Relaxed structures: P6/mmm ScB2(0001) on P63/mmc Ru(0001)

3 cells of ScB2(0001) on 4 of Ru(0001), with [01-10] along [11-20]; the film is strained by −0.9% and −0.9% in the plane and +0.4% along its normal. The learned potential PET-MAD placed the film on the substrate, for up to three pairs of terminations. DFT then relaxed up to 6 Å on each side of the interface, with the rest of the substrate held and the rest of the film rigid, and the same atoms of each slab alone.

The interface (24 B, 24 Ru and 12 Sc atoms), relaxed in r2SCAN+rVV10:
60
Lattice="5.3983 0 0 -2.6992 4.6751 0 0 0 38.4" pbc="T T F"
Ru 0.001 1.557 6.774
Ru 2.7 1.557 6.774
Ru -1.349 3.895 6.774
Ru 1.35 3.895 6.774
Ru 1.35 0.779 8.826
Ru 4.049 0.779 8.826
Ru 0 3.117 8.826
Ru 2.699 3.117 8.826
Ru -0.001 1.557 10.977
Ru 2.699 1.557 10.977
Ru -1.35 3.895 10.977
Ru 1.349 3.895 10.977
Ru 1.343 0.781 13.104
Ru 4.038 0.781 13.101
Ru -0.009 3.122 13.101
Ru 2.69 3.12 13.126
Ru 0.002 1.555 15.219
Ru 2.705 1.581 15.225
Ru -1.368 3.875 15.224
Ru 1.367 3.883 15.226
Ru 1.323 0.791 17.265
Ru 4.072 0.796 17.267
Ru -0.006 3.084 17.267
Ru 2.695 3.114 17.805
B 4.492 0 19.316
B 1.794 1.574 19.315
B 3.575 1.563 19.317
B -0.92 3.129 19.317
B 0.893 3.117 19.316
B -1.819 4.665 19.315
Sc 2.687 0.003 21.013
Sc -0.014 1.562 21.014
Sc 2.687 3.12 21.005
B 0.886 0 22.792
B 4.489 0.004 22.793
B 1.789 1.565 22.792
B 3.584 1.559 22.793
B -0.913 3.123 22.793
B 0.886 3.117 22.793
Sc 2.687 0.003 24.553
Sc -0.013 1.561 24.553
Sc 2.687 3.12 24.553
B 0.887 0.003 26.325
B 4.486 0.003 26.325
B 1.787 1.561 26.325
B 3.586 1.561 26.325
B -0.912 3.12 26.325
B 0.887 3.119 26.325
Sc 2.686 0.005 28.082
Sc -0.013 1.563 28.082
Sc 2.686 3.122 28.082
B 0.884 0.001 29.871
B 4.483 0.002 29.872
B 1.784 1.56 29.872
B 3.583 1.56 29.871
B -0.915 3.118 29.872
B 0.884 3.118 29.871
Sc 2.682 0.006 31.588
Sc -0.017 1.565 31.588
Sc 2.682 3.123 31.588

The strained slab of P6/mmm ScB2(0001) alone (24 B and 12 Sc atoms), relaxed in r2SCAN+rVV10:
36
Lattice="5.3983 0 0 -2.6992 4.6751 0 0 0 25.6" pbc="T T F"
B 4.505 0.019 6.71
B 3.584 1.539 6.71
B 1.805 1.577 6.71
B -0.894 3.136 6.71
B 0.884 3.098 6.71
B -1.815 4.656 6.71
Sc 2.694 0 8.31
Sc -0.005 1.558 8.31
Sc 2.694 3.117 8.31
B 4.497 0.005 10.137
B 1.797 1.563 10.137
B 3.591 1.554 10.137
B -0.902 3.122 10.137
B 0.892 3.112 10.137
B -1.807 4.671 10.137
Sc 2.695 0 11.888
Sc -0.005 1.559 11.888
Sc 2.695 3.117 11.888
B 0.895 0 13.66
B 4.494 0 13.66
B 1.795 1.559 13.66
B 3.594 1.559 13.66
B -0.904 3.117 13.66
B 0.895 3.117 13.66
Sc 2.694 0.003 15.417
Sc -0.006 1.561 15.417
Sc 2.694 3.119 15.417
B 1.792 1.558 17.207
B 3.591 1.557 17.206
B -0.907 3.116 17.207
B 0.892 3.115 17.206
B -1.807 4.674 17.206
B 1.792 4.674 17.207
Sc 2.69 0.004 18.923
Sc -0.009 1.562 18.923
Sc 2.69 3.12 18.923

The interface (24 B, 24 Ru and 12 Sc atoms), relaxed in r2SCAN+rVV10:
60
Lattice="5.3983 0 0 -2.6992 4.6751 0 0 0 38.4" pbc="T T F"
Ru 0.001 1.557 6.614
Ru 2.7 1.557 6.614
Ru -1.349 3.895 6.614
Ru 1.35 3.895 6.614
Ru 1.35 0.779 8.666
Ru 4.049 0.779 8.666
Ru 0 3.117 8.666
Ru 2.699 3.117 8.666
Ru -0.001 1.557 10.818
Ru 2.699 1.557 10.818
Ru -1.35 3.895 10.818
Ru 1.349 3.895 10.818
Ru 1.342 0.786 12.955
Ru 4.04 0.787 12.962
Ru -0.008 3.121 12.957
Ru 2.689 3.125 12.957
Ru 0.009 1.549 15.062
Ru 2.699 1.585 15.061
Ru -1.353 3.902 15.063
Ru 1.326 3.895 15.063
Ru 1.46 0.793 17.162
Ru 4.035 0.778 17.175
Ru -0.081 3.012 17.171
Ru 2.65 3.24 17.169
Sc 0.394 0.785 19.531
Sc 3.168 2.286 19.532
Sc 0.481 3.933 19.532
B 2.234 0.775 21.286
B 4.049 0.778 21.289
B -0.445 2.349 21.285
B 1.35 2.335 21.285
B -1.351 3.894 21.285
B 2.257 3.882 21.286
Sc 0.447 0.778 23.055
Sc 3.149 2.333 23.054
Sc 0.451 3.895 23.055
B 2.249 0.777 24.814
B 4.048 0.777 24.814
B -0.451 2.336 24.814
B 1.349 2.336 24.814
B -1.35 3.894 24.814
B 2.249 3.894 24.814
Sc 0.449 0.777 26.585
Sc 3.148 2.336 26.585
Sc 0.449 3.894 26.585
B 2.25 0.773 28.344
B 4.05 0.773 28.344
B -0.45 2.332 28.344
B 1.351 2.332 28.344
B -1.349 3.89 28.344
B 2.25 3.89 28.344
Sc 0.448 0.773 30.154
Sc 3.147 2.331 30.154
Sc 0.448 3.89 30.154
B 2.247 0.772 31.795
B 4.047 0.77 31.793
B -0.452 2.331 31.795
B 1.348 2.328 31.793
B -1.351 3.886 31.793
B 2.247 3.889 31.795

The strained slab of P6/mmm ScB2(0001) alone (24 B and 12 Sc atoms), relaxed in r2SCAN+rVV10:
36
Lattice="5.3983 0 0 -2.6992 4.6751 0 0 0 25.6" pbc="T T F"
Sc 0.46 0.787 6.675
Sc 3.159 2.345 6.675
Sc 0.46 3.904 6.675
B 2.26 0.788 8.401
B 4.059 0.785 8.401
B -0.44 2.346 8.401
B 1.358 2.344 8.401
B -1.34 3.903 8.401
B 2.26 3.904 8.401
Sc 0.46 0.786 10.185
Sc 3.159 2.345 10.185
Sc 0.46 3.903 10.185
B 2.26 0.786 11.941
B 4.059 0.786 11.941
B -0.44 2.345 11.941
B 1.36 2.345 11.941
B -1.339 3.903 11.941
B 2.26 3.903 11.941
Sc 0.46 0.786 13.712
Sc 3.159 2.345 13.712
Sc 0.46 3.903 13.712
B 2.26 0.782 15.471
B 4.061 0.782 15.471
B -0.439 2.341 15.471
B 1.361 2.341 15.471
B -1.338 3.899 15.471
B 2.26 3.899 15.471
Sc 0.458 0.782 17.281
Sc 3.158 2.34 17.281
Sc 0.458 3.899 17.281
B 2.258 0.782 18.922
B 4.058 0.779 18.92
B -0.442 2.34 18.922
B 1.359 2.337 18.92
B -1.341 3.896 18.92
B 2.258 3.898 18.922
